Relaxed structures from a DFT study of interstitial N at the 1/2⟨110⟩ edge dislocation in Ir (Fm-3m)

They can include metastable forms and reference structures, such as a clean host or a free molecule. Learned potentials proposed many of the starting structures, and made any amorphous part.

The defect in the dipole's cell (Ir744N), relaxed in PBEsol with the first 500 atoms held:
745
Lattice="42.242 0 0 0.0701 26.5451 2.3458 0 0 9.383" pbc="T T T"
Ir 19.674 1.133 0.743
Ir 2.668 1.22 0.73
Ir 16.853 1.278 0.72
Ir 5.489 1.352 0.706
Ir 8.315 1.439 0.677
Ir 11.181 1.449 0.669
Ir 14.026 1.4 0.69
Ir 28.224 7.383 0.734
Ir 30.926 7.353 0.733
Ir 33.63 7.372 0.733
Ir 36.332 7.435 0.734
Ir 25.526 7.457 0.736
Ir 39.026 7.532 0.736
Ir 22.84 7.565 0.741
Ir 41.702 7.654 0.747
Ir 36.507 0.834 0.788
Ir 39.303 0.955 0.769
Ir 42.103 1.085 0.75
Ir 20.177 7.7 0.76
Ir 2.107 7.796 0.775
Ir 17.555 7.863 0.803
Ir 4.707 7.96 0.83
Ir 7.276 8.044 0.896
Ir 9.841 8.022 0.949
Ir 12.414 8.031 0.931
Ir 14.977 8.009 0.867
Ir 6.8 3.602 1.431
Ir 9.733 3.622 1.377
Ir 12.665 3.618 1.392
Ir 37.836 3.08 1.538
Ir 21.181 3.238 1.515
Ir 40.616 3.198 1.523
Ir 1.162 3.329 1.503
Ir 18.383 3.382 1.49
Ir 3.962 3.468 1.474
Ir 15.565 3.534 1.456
Ir 29.598 9.582 1.502
Ir 32.273 9.576 1.502
Ir 34.949 9.616 1.505
Ir 24.257 9.728 1.515
Ir 37.622 9.698 1.511
Ir 40.283 9.813 1.522
Ir 0.686 9.95 1.541
Ir 21.604 9.854 1.529
Ir 40.096 16.521 1.542
Ir 35.063 2.984 1.55
Ir 18.97 10.005 1.554
Ir 3.313 10.1 1.57
Ir 5.931 10.223 1.606
Ir 13.737 10.248 1.623
Ir 16.351 10.158 1.589
Ir 8.541 10.271 1.633
Ir 11.137 10.272 1.638
Ir 0.492 16.664 1.564
Ir 3.149 16.787 1.577
Ir 16.514 16.827 1.579
Ir 5.818 16.881 1.584
Ir 8.494 16.936 1.588
Ir 11.169 16.945 1.59
Ir 13.844 16.908 1.586
Ir 8.284 5.759 2.011
Ir 11.192 5.761 1.983
Ir 14.15 5.728 2.069
Ir 17.116 5.632 2.23
Ir 5.264 5.703 2.182
Ir 30.916 5.138 2.314
Ir 25.435 5.249 2.306
Ir 28.178 5.171 2.312
Ir 33.652 5.159 2.313
Ir 36.393 5.227 2.308
Ir 39.138 5.327 2.3
Ir 22.684 5.359 2.296
Ir 41.892 5.447 2.288
Ir 19.923 5.49 2.277
Ir 2.424 5.579 2.26
Ir 36.253 11.873 2.282
Ir 38.904 11.98 2.296
Ir 41.544 12.115 2.315
Ir 20.355 12.164 2.323
Ir 1.937 12.261 2.339
Ir 41.312 18.822 2.337
Ir 40.864 25.39 2.347
Ir 1.424 25.523 2.329
Ir 4.221 25.648 2.309
Ir 18.241 25.573 2.321
Ir 7.017 25.749 2.291
Ir 15.44 25.696 2.301
Ir 9.823 25.798 2.282
Ir 12.638 25.779 2.285
Ir 17.726 12.317 2.352
Ir 4.569 12.395 2.368
Ir 15.094 12.433 2.383
Ir 7.204 12.476 2.398
Ir 9.835 12.503 2.415
Ir 12.462 12.49 2.409
Ir 1.739 18.95 2.353
Ir 4.428 19.056 2.357
Ir 7.128 19.131 2.358
Ir 15.235 19.091 2.356
Ir 9.832 19.166 2.358
Ir 12.534 19.152 2.358
Ir 38.052 25.254 2.368
Ir 6.901 1.404 3.036
Ir 12.611 1.437 3.022
Ir 9.741 1.451 3.015
Ir 37.904 0.892 3.124
Ir 40.702 1.019 3.105
Ir 1.263 1.153 3.086
Ir 18.266 1.205 3.077
Ir 4.078 1.289 3.065
Ir 15.44 1.345 3.052
Ir 26.874 7.415 3.08
Ir 29.575 7.362 3.079
Ir 32.278 7.357 3.079
Ir 34.981 7.399 3.079
Ir 24.181 7.507 3.083
Ir 37.68 7.48 3.08
Ir 21.505 7.63 3.094
Ir 40.367 7.59 3.086
Ir 0.788 7.722 3.104
Ir 18.86 7.777 3.123
Ir 3.413 7.877 3.145
Ir 37.529 14.145 3.074
Ir 40.161 14.284 3.102
Ir 0.554 14.429 3.126
Ir 3.196 14.561 3.144
Ir 16.465 14.604 3.149
Ir 0.226 21.094 3.146
Ir 2.979 21.211 3.135
Ir 5.723 21.307 3.128
Ir 13.938 21.339 3.125
Ir 16.682 21.254 3.132
Ir 8.463 21.368 3.123
Ir 11.2 21.38 3.123
Ir 16.264 7.949 3.179
Ir 5.994 8.019 3.209
Ir 13.695 8.034 3.247
Ir 5.849 14.661 3.157
Ir 8.505 14.715 3.168
Ir 11.159 14.723 3.171
Ir 13.813 14.687 3.163
Ir 39.701 20.963 3.17
Ir 8.557 8.041 3.273
Ir 11.129 8.018 3.297
Ir 8.262 3.624 3.741
Ir 11.193 3.619 3.722
Ir 19.783 3.308 3.849
Ir 2.56 3.398 3.836
Ir 5.374 3.54 3.803
Ir 16.979 3.456 3.82
Ir 14.134 3.597 3.773
Ir 30.936 9.573 3.847
Ir 33.611 9.59 3.849
Ir 36.449 3.028 3.89
Ir 39.225 3.137 3.877
Ir 42.009 3.262 3.859
Ir 25.59 9.676 3.856
Ir 36.286 9.652 3.853
Ir 22.928 9.787 3.867
Ir 38.954 9.752 3.861
Ir 20.285 9.927 3.886
Ir 41.608 9.879 3.876
Ir 2.001 10.024 3.9
Ir 17.659 10.085 3.916
Ir 4.623 10.17 3.934
Ir 38.783 16.446 3.872
Ir 41.413 16.594 3.9
Ir 1.818 16.728 3.917
Ir 4.482 16.838 3.927
Ir 7.156 16.914 3.933
Ir 9.832 16.946 3.935
Ir 12.507 16.933 3.934
Ir 15.18 16.873 3.929
Ir 40.962 23.214 3.93
Ir 1.507 23.342 3.911
Ir 4.286 23.459 3.897
Ir 7.058 23.548 3.886
Ir 15.374 23.501 3.892
Ir 9.83 23.593 3.882
Ir 12.601 23.575 3.884
Ir 15.043 10.213 3.953
Ir 7.238 10.257 3.968
Ir 9.84 10.274 3.984
Ir 12.435 10.265 3.979
Ir 9.744 5.763 4.33
Ir 6.777 5.737 4.43
Ir 12.648 5.752 4.35
Ir 15.676 5.691 4.517
Ir 24.061 5.301 4.647
Ir 37.765 5.274 4.65
Ir 21.305 5.423 4.634
Ir 40.514 5.385 4.641
Ir 1.031 5.513 4.623
Ir 3.833 5.646 4.58
Ir 18.526 5.561 4.604
Ir 34.925 11.836 4.621
Ir 37.58 11.921 4.634
Ir 5.619 25.703 4.646
Ir 14.04 25.745 4.637
Ir 8.418 25.781 4.63
Ir 11.232 25.798 4.628
Ir 29.547 5.148 4.66
Ir 32.284 5.142 4.66
Ir 26.807 5.205 4.655
Ir 35.022 5.188 4.657
Ir 40.225 12.045 4.651
Ir 0.62 12.187 4.672
Ir 19.04 12.241 4.683
Ir 3.253 12.332 4.699
Ir 5.886 12.443 4.729
Ir 16.41 12.382 4.713
Ir 13.778 12.468 4.744
Ir 39.99 18.75 4.668
Ir 0.401 18.888 4.692
Ir 3.081 19.006 4.701
Ir 16.582 19.046 4.701
Ir 5.777 19.098 4.703
Ir 13.885 19.127 4.703
Ir 8.48 19.154 4.704
Ir 11.183 19.165 4.704
Ir 39.46 25.323 4.703
Ir 42.266 25.457 4.684
Ir 2.823 25.587 4.665
Ir 16.84 25.638 4.656
Ir 8.52 12.495 4.755
Ir 11.148 12.501 4.761
Ir 19.675 1.132 5.434
Ir 42.103 1.085 5.442
Ir 2.668 1.22 5.422
Ir 16.853 1.279 5.411
Ir 5.489 1.353 5.398
Ir 8.315 1.439 5.369
Ir 11.181 1.449 5.36
Ir 14.027 1.4 5.381
Ir 28.224 7.383 5.425
Ir 30.926 7.353 5.424
Ir 33.63 7.372 5.425
Ir 36.332 7.435 5.425
Ir 25.526 7.457 5.427
Ir 39.026 7.532 5.428
Ir 22.84 7.565 5.433
Ir 41.702 7.653 5.439
Ir 38.845 14.211 5.434
Ir 36.507 0.834 5.479
Ir 39.303 0.955 5.46
Ir 20.177 7.7 5.451
Ir 2.107 7.796 5.467
Ir 17.555 7.863 5.494
Ir 4.706 7.96 5.521
Ir 41.478 14.357 5.46
Ir 1.874 14.498 5.481
Ir 17.789 14.546 5.487
Ir 4.521 14.617 5.497
Ir 7.177 14.694 5.509
Ir 9.832 14.725 5.517
Ir 12.485 14.711 5.514
Ir 15.139 14.652 5.502
Ir 41.089 21.03 5.501
Ir 1.604 21.155 5.486
Ir 4.352 21.263 5.477
Ir 7.094 21.343 5.471
Ir 15.309 21.3 5.474
Ir 9.832 21.38 5.468
Ir 12.568 21.366 5.469
Ir 7.276 8.044 5.588
Ir 9.841 8.022 5.641
Ir 12.414 8.031 5.622
Ir 14.977 8.009 5.559
Ir 15.564 3.534 6.148
Ir 6.8 3.602 6.122
Ir 9.733 3.622 6.068
Ir 12.665 3.618 6.084
Ir 35.063 2.984 6.241
Ir 37.836 3.08 6.229
Ir 21.181 3.238 6.207
Ir 40.616 3.198 6.214
Ir 1.162 3.329 6.194
Ir 18.384 3.381 6.181
Ir 3.962 3.468 6.166
Ir 29.598 9.582 6.194
Ir 32.273 9.576 6.193
Ir 34.949 9.616 6.197
Ir 24.257 9.728 6.206
Ir 37.622 9.698 6.203
Ir 40.283 9.813 6.213
Ir 0.686 9.95 6.232
Ir 21.604 9.854 6.221
Ir 18.97 10.005 6.245
Ir 40.096 16.521 6.234
Ir 2.897 23.403 6.249
Ir 16.763 23.449 6.244
Ir 5.673 23.508 6.236
Ir 13.988 23.544 6.232
Ir 8.444 23.577 6.229
Ir 11.215 23.592 6.228
Ir 3.313 10.1 6.262
Ir 5.931 10.223 6.298
Ir 13.737 10.248 6.314
Ir 16.351 10.158 6.28
Ir 8.541 10.271 6.324
Ir 11.137 10.272 6.33
Ir 0.492 16.664 6.256
Ir 3.149 16.787 6.269
Ir 16.514 16.827 6.271
Ir 5.818 16.881 6.276
Ir 8.494 16.936 6.28
Ir 11.169 16.945 6.281
Ir 13.844 16.908 6.277
Ir 39.565 23.145 6.288
Ir 0.115 23.28 6.266
Ir 8.284 5.759 6.702
Ir 11.192 5.761 6.675
Ir 14.15 5.728 6.76
Ir 17.116 5.632 6.922
Ir 5.264 5.703 6.873
Ir 30.916 5.138 7.006
Ir 25.435 5.249 6.998
Ir 28.178 5.17 7.004
Ir 33.652 5.159 7.005
Ir 36.393 5.227 7
Ir 39.138 5.327 6.992
Ir 22.684 5.359 6.987
Ir 41.892 5.447 6.98
Ir 19.923 5.49 6.968
Ir 2.424 5.579 6.952
Ir 36.253 11.873 6.973
Ir 38.904 11.98 6.988
Ir 41.544 12.115 7.006
Ir 20.355 12.164 7.015
Ir 1.936 12.261 7.031
Ir 17.726 12.317 7.043
Ir 41.312 18.822 7.029
Ir 1.739 18.95 7.044
Ir 4.428 19.056 7.048
Ir 7.128 19.131 7.049
Ir 15.235 19.091 7.048
Ir 9.832 19.166 7.05
Ir 12.534 19.152 7.049
Ir 40.864 25.39 7.039
Ir 1.424 25.523 7.02
Ir 4.221 25.648 7.001
Ir 18.241 25.573 7.013
Ir 7.017 25.749 6.983
Ir 15.441 25.696 6.992
Ir 9.823 25.798 6.973
Ir 12.638 25.779 6.977
Ir 4.569 12.395 7.059
Ir 15.094 12.433 7.075
Ir 7.204 12.476 7.089
Ir 9.835 12.503 7.106
Ir 12.462 12.49 7.101
Ir 38.052 25.254 7.06
Ir 15.44 1.345 7.743
Ir 6.901 1.405 7.728
Ir 12.611 1.437 7.714
Ir 9.741 1.451 7.706
Ir 37.904 0.892 7.816
Ir 40.702 1.019 7.797
Ir 1.264 1.153 7.778
Ir 18.266 1.205 7.769
Ir 4.078 1.289 7.756
Ir 26.874 7.415 7.772
Ir 29.575 7.362 7.77
Ir 32.278 7.357 7.77
Ir 34.981 7.399 7.771
Ir 24.181 7.507 7.775
Ir 37.68 7.48 7.772
Ir 21.505 7.63 7.786
Ir 40.367 7.59 7.777
Ir 0.788 7.722 7.796
Ir 18.86 7.777 7.815
Ir 3.413 7.877 7.837
Ir 37.529 14.145 7.766
Ir 40.161 14.284 7.794
Ir 0.554 14.429 7.817
Ir 3.196 14.561 7.835
Ir 16.465 14.604 7.841
Ir 5.849 14.661 7.849
Ir 0.226 21.094 7.838
Ir 2.979 21.211 7.827
Ir 5.723 21.307 7.819
Ir 13.938 21.339 7.817
Ir 16.682 21.254 7.824
Ir 8.463 21.368 7.815
Ir 11.2 21.38 7.814
Ir 16.264 7.949 7.87
Ir 5.994 8.019 7.9
Ir 13.695 8.034 7.938
Ir 8.505 14.715 7.86
Ir 11.159 14.723 7.863
Ir 13.813 14.687 7.855
Ir 39.701 20.963 7.862
Ir 8.558 8.041 7.964
Ir 11.129 8.018 7.988
Ir 8.262 3.625 8.433
Ir 11.194 3.619 8.413
Ir 19.783 3.308 8.541
Ir 2.56 3.398 8.527
Ir 5.374 3.54 8.494
Ir 16.979 3.456 8.511
Ir 14.134 3.597 8.465
Ir 30.935 9.573 8.539
Ir 33.611 9.59 8.54
Ir 25.59 9.676 8.547
Ir 36.286 9.652 8.545
Ir 36.449 3.028 8.582
Ir 39.225 3.137 8.568
Ir 42.009 3.262 8.551
Ir 22.928 9.787 8.558
Ir 38.954 9.752 8.553
Ir 20.285 9.927 8.577
Ir 41.608 9.879 8.567
Ir 2.001 10.024 8.591
Ir 17.659 10.085 8.608
Ir 4.623 10.17 8.625
Ir 15.043 10.213 8.644
Ir 38.783 16.446 8.564
Ir 41.413 16.594 8.592
Ir 1.818 16.728 8.609
Ir 4.482 16.838 8.619
Ir 7.156 16.914 8.624
Ir 9.832 16.946 8.627
Ir 12.507 16.933 8.625
Ir 15.18 16.873 8.62
Ir 40.962 23.214 8.622
Ir 1.507 23.342 8.603
Ir 4.286 23.459 8.588
Ir 7.058 23.548 8.577
Ir 15.374 23.501 8.583
Ir 9.83 23.593 8.574
Ir 12.601 23.575 8.575
Ir 7.238 10.257 8.659
Ir 9.84 10.274 8.675
Ir 12.435 10.265 8.671
Ir 9.744 5.764 9.022
Ir 12.648 5.752 9.041
Ir 6.776 5.737 9.122
Ir 15.676 5.691 9.209
Ir 26.807 5.205 9.347
Ir 35.022 5.188 9.348
Ir 24.061 5.301 9.339
Ir 37.765 5.274 9.342
Ir 21.305 5.423 9.326
Ir 40.515 5.385 9.332
Ir 1.031 5.513 9.315
Ir 3.833 5.646 9.271
Ir 18.526 5.561 9.295
Ir 34.925 11.836 9.313
Ir 37.58 11.921 9.326
Ir 40.225 12.045 9.342
Ir 16.84 25.638 9.348
Ir 5.619 25.703 9.337
Ir 14.04 25.745 9.329
Ir 8.418 25.781 9.322
Ir 11.232 25.798 9.319
Ir 29.547 5.148 9.351
Ir 32.284 5.142 9.352
Ir 0.62 12.187 9.363
Ir 19.04 12.241 9.374
Ir 3.253 12.332 9.39
Ir 5.886 12.443 9.421
Ir 16.41 12.382 9.404
Ir 8.52 12.495 9.446
Ir 13.777 12.468 9.436
Ir 39.99 18.75 9.36
Ir 0.401 18.888 9.384
Ir 3.081 19.006 9.393
Ir 16.582 19.046 9.392
Ir 5.777 19.098 9.395
Ir 13.885 19.127 9.395
Ir 8.48 19.154 9.395
Ir 11.183 19.165 9.395
Ir 39.46 25.323 9.395
Ir 42.266 25.457 9.375
Ir 2.823 25.587 9.356
Ir 11.148 12.501 9.452
Ir 38.845 14.211 10.126
Ir 41.478 14.357 10.152
Ir 1.874 14.498 10.172
Ir 17.789 14.546 10.179
Ir 4.521 14.617 10.188
Ir 7.177 14.694 10.201
Ir 9.832 14.725 10.209
Ir 12.485 14.711 10.206
Ir 15.139 14.652 10.194
Ir 41.089 21.03 10.192
Ir 1.604 21.155 10.178
Ir 4.352 21.263 10.168
Ir 7.094 21.343 10.162
Ir 15.309 21.3 10.166
Ir 9.832 21.38 10.16
Ir 12.568 21.366 10.161
Ir 2.897 23.403 10.941
Ir 16.763 23.449 10.936
Ir 5.673 23.508 10.928
Ir 13.988 23.544 10.924
Ir 8.444 23.577 10.92
Ir 11.215 23.592 10.92
Ir 39.565 23.145 10.979
Ir 0.115 23.28 10.957
Ir 28.094 0.728 0.789
Ir 30.901 0.707 0.803
Ir 33.723 0.766 0.802
Ir 25.292 0.851 0.772
Ir 22.486 0.993 0.754
Ir 29.52 2.926 1.547
Ir 26.754 2.99 1.54
Ir 23.973 3.108 1.529
Ir 26.924 9.631 1.508
Ir 32.243 16.234 1.466
Ir 27.041 16.275 1.488
Ir 29.641 16.253 1.466
Ir 34.852 16.268 1.484
Ir 24.421 16.394 1.515
Ir 37.47 16.374 1.513
Ir 21.803 16.563 1.547
Ir 32.29 2.933 1.552
Ir 19.168 16.708 1.567
N 27.918 20.42 1.817
Ir 28.357 18.495 2.22
Ir 30.954 18.474 2.167
Ir 33.518 18.458 2.197
Ir 28.286 11.82 2.275
Ir 30.941 11.791 2.269
Ir 33.596 11.809 2.274
Ir 25.634 11.896 2.288
Ir 22.988 12.015 2.303
Ir 25.792 18.511 2.272
Ir 36.086 18.518 2.254
Ir 23.219 18.718 2.309
Ir 38.677 18.672 2.305
Ir 20.583 18.863 2.338
Ir 23.858 25.291 2.347
Ir 21.041 25.44 2.333
Ir 17.919 18.992 2.352
Ir 29.55 25.03 2.406
Ir 26.687 25.127 2.363
Ir 32.445 25.097 2.416
Ir 35.257 25.152 2.397
Ir 29.631 14.019 3.033
Ir 32.259 14.011 3.034
Ir 29.493 0.706 3.138
Ir 26.698 0.777 3.125
Ir 35.119 0.799 3.142
Ir 23.888 0.922 3.109
Ir 21.08 1.065 3.095
Ir 34.893 14.05 3.051
Ir 27.001 14.07 3.059
Ir 24.366 14.177 3.085
Ir 21.737 14.327 3.11
Ir 19.106 14.477 3.131
Ir 24.854 20.838 3.134
Ir 22.127 21.006 3.135
Ir 19.415 21.141 3.135
Ir 32.325 0.743 3.155
Ir 36.89 20.838 3.231
Ir 33.99 20.77 3.367
Ir 31.119 20.735 3.457
Ir 28.168 20.891 3.68
Ir 30.942 16.236 3.809
Ir 33.547 16.242 3.818
Ir 28.349 16.257 3.823
Ir 36.161 16.311 3.844
Ir 30.901 2.92 3.894
Ir 25.368 3.042 3.879
Ir 28.136 2.953 3.889
Ir 33.682 2.962 3.899
Ir 22.579 3.171 3.868
Ir 28.261 9.599 3.851
Ir 25.735 16.332 3.85
Ir 23.117 16.487 3.88
Ir 20.49 16.639 3.904
Ir 17.842 16.77 3.92
Ir 26.464 22.922 3.942
Ir 23.708 23.118 3.929
Ir 20.924 23.267 3.915
Ir 18.144 23.393 3.903
Ir 32.513 22.912 4.039
Ir 35.374 22.96 3.997
Ir 38.181 23.078 3.956
Ir 29.748 22.904 4.105
Ir 29.671 18.508 4.529
Ir 32.239 18.456 4.522
Ir 26.96 11.849 4.627
Ir 29.614 11.799 4.615
Ir 32.268 11.793 4.617
Ir 24.309 11.951 4.64
Ir 27.099 18.475 4.594
Ir 34.802 18.472 4.57
Ir 24.535 18.643 4.634
Ir 37.377 18.59 4.626
Ir 21.67 12.087 4.658
Ir 21.912 18.794 4.675
Ir 19.257 18.93 4.692
Ir 28.115 25.028 4.719
Ir 25.271 25.211 4.705
Ir 36.662 25.199 4.727
Ir 22.443 25.37 4.686
Ir 19.638 25.509 4.673
Ir 31.028 25.091 4.782
Ir 33.853 25.116 4.754
Ir 22.484 0.994 5.448
Ir 28.317 14.027 5.393
Ir 30.945 14.011 5.375
Ir 33.576 14.023 5.386
Ir 25.684 14.111 5.416
Ir 36.211 14.09 5.409
Ir 23.054 14.254 5.444
Ir 28.096 0.73 5.479
Ir 30.896 0.703 5.49
Ir 25.298 0.842 5.459
Ir 33.727 0.767 5.497
Ir 20.424 14.404 5.466
Ir 26.244 20.762 5.517
Ir 23.506 20.935 5.485
Ir 38.31 20.896 5.535
Ir 20.774 21.075 5.481
Ir 18.039 21.199 5.477
Ir 35.439 20.794 5.644
Ir 32.54 20.747 5.769
Ir 29.732 20.753 5.898
Ir 29.518 2.925 6.24
Ir 32.285 2.927 6.241
Ir 26.754 2.989 6.231
Ir 23.977 3.103 6.218
Ir 26.923 9.63 6.199
Ir 29.649 16.244 6.159
Ir 32.245 16.233 6.156
Ir 27.048 16.286 6.178
Ir 34.853 16.267 6.175
Ir 24.43 16.409 6.21
Ir 37.471 16.374 6.204
Ir 21.807 16.564 6.239
Ir 19.17 16.708 6.259
Ir 27.954 22.777 6.285
Ir 25.113 23.038 6.299
Ir 36.775 23.012 6.318
Ir 22.313 23.194 6.263
Ir 19.533 23.329 6.253
Ir 31.135 22.915 6.422
Ir 33.952 22.925 6.364
Ir 28.391 18.497 6.885
Ir 30.957 18.483 6.86
Ir 33.523 18.453 6.891
Ir 36.087 18.518 6.945
Ir 28.286 11.817 6.966
Ir 30.942 11.788 6.96
Ir 33.597 11.808 6.965
Ir 25.634 11.895 6.98
Ir 22.988 12.015 6.994
Ir 25.825 18.546 6.954
Ir 23.229 18.72 7.003
Ir 38.677 18.672 6.996
Ir 20.59 18.864 7.03
Ir 17.922 18.992 7.043
Ir 23.848 25.293 7.041
Ir 21.039 25.44 7.025
Ir 29.524 25.018 7.081
Ir 26.714 25.108 7.053
Ir 32.456 25.101 7.118
Ir 35.257 25.15 7.086
Ir 29.633 14.01 7.723
Ir 32.259 14.011 7.724
Ir 34.893 14.05 7.742
Ir 26.999 14.07 7.744
Ir 29.497 0.71 7.833
Ir 32.318 0.734 7.842
Ir 26.694 0.783 7.815
Ir 35.121 0.8 7.835
Ir 23.892 0.919 7.798
Ir 21.08 1.065 7.787
Ir 24.366 14.178 7.775
Ir 21.738 14.327 7.801
Ir 19.107 14.477 7.823
Ir 24.878 20.85 7.83
Ir 22.142 21.007 7.83
Ir 19.416 21.14 7.824
Ir 36.892 20.837 7.917
Ir 28.107 20.767 8.149
Ir 33.975 20.769 8.064
Ir 31.145 20.743 8.173
Ir 28.261 9.601 8.542
Ir 28.352 16.243 8.509
Ir 30.945 16.231 8.503
Ir 33.548 16.242 8.509
Ir 25.734 16.325 8.539
Ir 36.162 16.312 8.535
Ir 30.903 2.92 8.587
Ir 25.367 3.044 8.572
Ir 28.137 2.951 8.583
Ir 33.679 2.958 8.589
Ir 22.58 3.171 8.558
Ir 23.119 16.49 8.571
Ir 20.491 16.64 8.595
Ir 17.842 16.771 8.611
Ir 26.548 22.914 8.628
Ir 23.712 23.119 8.62
Ir 38.178 23.078 8.647
Ir 20.927 23.264 8.605
Ir 18.147 23.392 8.594
Ir 29.612 22.886 8.721
Ir 32.525 22.919 8.745
Ir 35.373 22.959 8.685
Ir 27.114 18.446 9.243
Ir 32.237 18.45 9.221
Ir 29.668 18.513 9.194
Ir 26.959 11.849 9.319
Ir 29.614 11.797 9.309
Ir 32.268 11.794 9.308
Ir 24.309 11.953 9.332
Ir 21.67 12.086 9.349
Ir 34.802 18.474 9.261
Ir 24.541 18.639 9.323
Ir 37.377 18.591 9.319
Ir 21.914 18.797 9.366
Ir 19.258 18.931 9.383
Ir 28.123 25.05 9.42
Ir 33.856 25.118 9.448
Ir 25.278 25.199 9.384
Ir 36.661 25.2 9.418
Ir 22.444 25.369 9.379
Ir 19.639 25.509 9.364
Ir 30.999 25.068 9.45
Ir 28.318 14.036 10.078
Ir 30.945 14.01 10.069
Ir 33.575 14.024 10.078
Ir 25.685 14.114 10.109
Ir 36.211 14.091 10.1
Ir 23.052 14.252 10.134
Ir 20.423 14.403 10.157
Ir 26.231 20.722 10.18
Ir 23.508 20.936 10.181
Ir 38.31 20.897 10.227
Ir 20.765 21.076 10.17
Ir 18.04 21.2 10.17
Ir 35.469 20.793 10.324
Ir 32.561 20.749 10.46
Ir 29.693 20.83 10.467
Ir 19.535 23.331 10.945
Ir 28.014 22.935 11.048
Ir 25.122 23.029 10.976
Ir 36.777 23.016 11.011
Ir 22.316 23.194 10.956
Ir 31.12 22.912 11.093
Ir 33.969 22.922 11.059
